Relaxed structures: P4/mmm TiAl(101) on Fm-3m ZrO2(111)

6 cells of TiAl(101) on 7 of ZrO2(111), with [1-3-1] along [2-31]; the film is strained by −2.2% and −3.7% in the plane and +1.2% along its normal. The learned potential PET-MAD placed the film on the substrate, for up to three pairs of terminations. DFT then relaxed up to 6 Å on each side of the interface, with the rest of the substrate held and the rest of the film rigid, and the same atoms of each slab alone.

The strained slab of P4/mmm TiAl(101) alone (30 Al and 30 Ti atoms), relaxed in r2SCAN+rVV10:
60
Lattice="-1.7963 9.3339 0 -7.1852 -6.2226 0 0 0 23.04" pbc="T T F"
Al -5.062 -4.237 6.77
Al -6.858 -2.163 6.77
Al -1.47 -1.126 6.77
Al -3.266 0.948 6.77
Al -5.062 3.022 6.77
Al -1.47 6.134 6.77
Ti -4.17 -1.649 6.921
Ti -5.967 0.425 6.922
Ti -0.578 1.462 6.921
Ti -7.764 2.5 6.921
Ti -2.374 3.537 6.922
Ti -4.17 5.611 6.921
Ti -6.571 -3.725 9.193
Al -3.887 -3.211 9.185
Al -5.683 -1.137 9.185
Ti -2.979 -0.613 9.193
Al -0.294 -0.1 9.185
Al -7.479 0.937 9.185
Ti -4.775 1.461 9.193
Al -2.09 1.974 9.185
Ti -6.571 3.535 9.193
Al -3.887 4.048 9.185
Ti -1.182 4.572 9.193
Ti -2.979 6.646 9.193
Al -6.29 -5.292 11.522
Ti -5.392 -2.699 11.522
Al -2.697 -2.181 11.522
Ti -7.188 -0.625 11.522
Al -4.494 -0.106 11.522
Ti -1.799 0.412 11.522
Al -6.29 1.968 11.522
Ti -3.596 2.486 11.522
Al -0.901 3.005 11.522
Ti -5.392 4.561 11.522
Al -2.697 5.079 11.522
Ti -1.799 7.672 11.522
Ti -4.204 -1.671 13.836
Ti -6 0.403 13.836
Ti -0.612 1.44 13.836
Ti -7.797 2.477 13.836
Ti -2.408 3.514 13.836
Ti -4.204 5.588 13.836
Al -5.101 -4.263 13.855
Al -6.898 -2.189 13.855
Al -1.509 -1.152 13.855
Al -3.305 0.922 13.855
Al -5.101 2.996 13.855
Al -1.509 6.108 13.855
Ti -6.598 -3.751 16.142
Ti -3.006 -0.64 16.142
Ti -4.802 1.435 16.142
Ti -6.598 3.509 16.142
Ti -1.209 4.546 16.142
Ti -3.006 6.62 16.142
Al -3.915 -3.241 16.287
Al -5.711 -1.167 16.287
Al -0.322 -0.13 16.287
Al -7.508 0.907 16.287
Al -2.119 1.944 16.287
Al -3.915 4.018 16.287
